Relaxed crystal structures

MnTe5 (Cmmm), relaxed in r2SCAN+rVV10:
{"group": "Cmmm", "cell": {"a": 4.103, "b": 14.652, "c": 6.112}, "sites": [["Mn", "2a", 0, 0, 0], ["Te", "2d", 0, 0, 0.5], ["Te", "4i", 0, 0.3683, 0], ["Te", "4j", 0, 0.3501, 0.5]]}

KMnTe3 (P-1), relaxed in r2SCAN+rVV10:
{"group": "P-1", "cell": {"a": 4.341, "b": 4.341, "c": 16.715, "alpha": 83.04, "beta": 89.47, "gamma": 89.77}, "sites": [["K", "2i", 0.2395, 0.3685, 0.284], ["Mn", "2i", 0.226, 0.726, 0.5], ["Te", "2i", 0.2451, 0.9474, 0.1149], ["Te", "2i", 0.2549, 0.5524, 0.8854], ["Te", "2i", 0.2658, 0.1836, 0.6011]]}

YMnTe4 (P4/nmm), relaxed in r2SCAN+rVV10:
{"group": "P4/nmm", "origin": 2, "cell": {"a": 4.315, "c": 19.768}, "sites": [["Mn", "2a", 0.75, 0.25, 0], ["Te", "2c", 0.25, 0.25, 0.0835], ["Te", "4f", 0.75, 0.25, 0.2688], ["Y", "2c", 0.25, 0.25, 0.6038], ["Te", "2c", 0.25, 0.25, 0.4424]]}

Y2MnTe7 (Cmcm), relaxed in r2SCAN+rVV10:
{"group": "Cmcm", "cell": {"a": 4.315, "b": 65.302, "c": 4.317}, "sites": [["Mn", "4c", 0, 0.75, 0.25], ["Te", "4c", 0, 0.2753, 0.25], ["Te", "4c", 0, 0.3839, 0.25], ["Te", "4c", 0, 0.0813, 0.25], ["Y", "4c", 0, 0.4327, 0.25], ["Y", "4c", 0, 0.1301, 0.25], ["Te", "4c", 0, 0.8313, 0.25], ["Te", "4c", 0, 0.6687, 0.25], ["Te", "4c", 0, 0.9712, 0.25], ["Te", "4c", 0, 0.5287, 0.25]]}

Ba2MnTe6 (Amm2), relaxed in r2SCAN+rVV10:
{"group": "Amm2", "cell": {"a": 4.472, "b": 4.437, "c": 31.224}, "sites": [["Mn", "2a", 0, 0, 0], ["Te", "2b", 0.5, 0, 0.0504], ["Te", "2a", 0, 0, 0.4491], ["Ba", "2a", 0, 0, 0.6034], ["Ba", "2b", 0.5, 0, 0.8964], ["Te", "2a", 0, 0, 0.1903], ["Te", "2a", 0, 0, 0.8095], ["Te", "2b", 0.5, 0, 0.6906], ["Te", "2b", 0.5, 0, 0.3092]]}

Sr2MnTe6 (Amm2), relaxed in r2SCAN+rVV10:
{"group": "Amm2", "cell": {"a": 4.424, "b": 4.375, "c": 30.012}, "sites": [["Mn", "2a", 0, 0, 0], ["Te", "2b", 0.5, 0, 0.0534], ["Te", "2a", 0, 0, 0.4458], ["Sr", "2a", 0, 0, 0.603], ["Sr", "2b", 0.5, 0, 0.8968], ["Te", "2a", 0, 0, 0.1879], ["Te", "2a", 0, 0, 0.8119], ["Te", "2b", 0.5, 0, 0.6884], ["Te", "2b", 0.5, 0, 0.3112]]}

BaMn2Te6 (I4/mmm), relaxed in r2SCAN+rVV10:
{"group": "I4/mmm", "cell": {"a": 4.437, "c": 31.815}, "sites": [["Ba", "2a", 0, 0, 0], ["Mn", "4d", 0, 0.5, 0.25], ["Te", "8g", 0, 0.5, 0.0862], ["Te", "4e", 0, 0, 0.3002]]}

BaTe4 (Cmmm), no spin, relaxed in r2SCAN+rVV10:
{"group": "Cmmm", "cell": {"a": 4.483, "b": 18.281, "c": 4.448}, "sites": [["Ba", "2a", 0, 0, 0], ["Te", "4i", 0, 0.3505, 0], ["Te", "4j", 0, 0.1494, 0.5]]}

Nd2MnTe7 (Cmcm), relaxed in r2SCAN+rVV10:
{"group": "Cmcm", "cell": {"a": 4.359, "b": 66.298, "c": 4.364}, "sites": [["Mn", "4c", 0, 0.75, 0.25], ["Te", "4c", 0, 0.2746, 0.25], ["Te", "4c", 0, 0.3831, 0.25], ["Te", "4c", 0, 0.0816, 0.25], ["Nd", "4c", 0, 0.4329, 0.25], ["Nd", "4c", 0, 0.1313, 0.25], ["Te", "4c", 0, 0.8298, 0.25], ["Te", "4c", 0, 0.6702, 0.25], ["Te", "4c", 0, 0.9716, 0.25], ["Te", "4c", 0, 0.5283, 0.25]]}

Y2MnTe7 (Cmmm), relaxed in r2SCAN+rVV10:
{"group": "Cmmm", "cell": {"a": 4.284, "b": 31.442, "c": 4.342}, "sites": [["Mn", "2a", 0, 0, 0], ["Te", "2c", 0.5, 0, 0.5], ["Te", "4i", 0, 0.0849, 0], ["Y", "4j", 0, 0.3869, 0.5], ["Te", "4i", 0, 0.3094, 0], ["Te", "4j", 0, 0.1908, 0.5]]}
